Relaxed surfaces of PdS (P42/mmc)

Miller indices refer to the conventional cell with roughly a = 3.5 Å, c = 6.2 Å. A slab's termination, or an adsorbate's site, needn't be the most stable one. Unless it was free, the lattice is the bulk crystal's, which may come from another functional.

A (102) slab (28 Pd and 28 S atoms), relaxed in r2SCAN with the first 24 atoms held:
56
Lattice="6.9956 0 0 0 9.3238 0 0 0 29.3106" pbc="T T F"
S 0 2.469 11.765
S 3.498 2.469 11.765
Pd 0 4.8 11.765
Pd 3.498 4.8 11.765
S 0 7.131 11.765
S 3.498 7.131 11.765
Pd 1.749 8.15 12.921
Pd 5.247 8.15 12.921
Pd 0 2.176 14.077
Pd 3.498 2.176 14.077
S 0 4.507 14.077
S 3.498 4.507 14.077
S 0 9.169 14.077
S 3.498 9.169 14.077
Pd 1.749 5.526 15.233
Pd 5.247 5.526 15.233
S 0 1.882 16.39
S 3.498 1.882 16.39
S 0 6.544 16.39
S 3.498 6.544 16.39
Pd 0 8.875 16.39
Pd 3.498 8.875 16.39
Pd 1.749 2.901 17.546
Pd 5.247 2.901 17.546
S 0.004 2.91 7.217
S 3.494 2.91 7.217
S 4.192 7.672 7.151
S 6.3 7.672 7.151
Pd 3.779 0.676 7.303
Pd 6.715 0.676 7.303
Pd 1.749 3.904 8.409
Pd 5.247 3.886 8.422
S 3.516 0.385 9.513
S 6.978 0.385 9.513
S 3.52 5.047 9.452
S 6.974 5.047 9.452
Pd 3.691 7.402 9.455
Pd 6.802 7.402 9.455
Pd 1.749 1.474 10.576
Pd 5.247 1.498 10.574
S 3.498 3.939 18.664
S 0 3.976 18.716
Pd 3.501 6.24 18.712
Pd 6.991 6.286 18.66
S 3.498 8.599 18.699
S 6.995 8.601 18.71
Pd 1.76 0.335 19.826
Pd 5.235 0.336 19.825
Pd 3.495 3.636 20.887
Pd 1.389 7.039 20.881
Pd 5.598 7.036 20.881
S 3.497 1.368 21.026
Pd 6.992 3.525 20.955
S 0 1.256 21.052
S 3.494 6.021 21.078
S 6.993 5.615 21.848
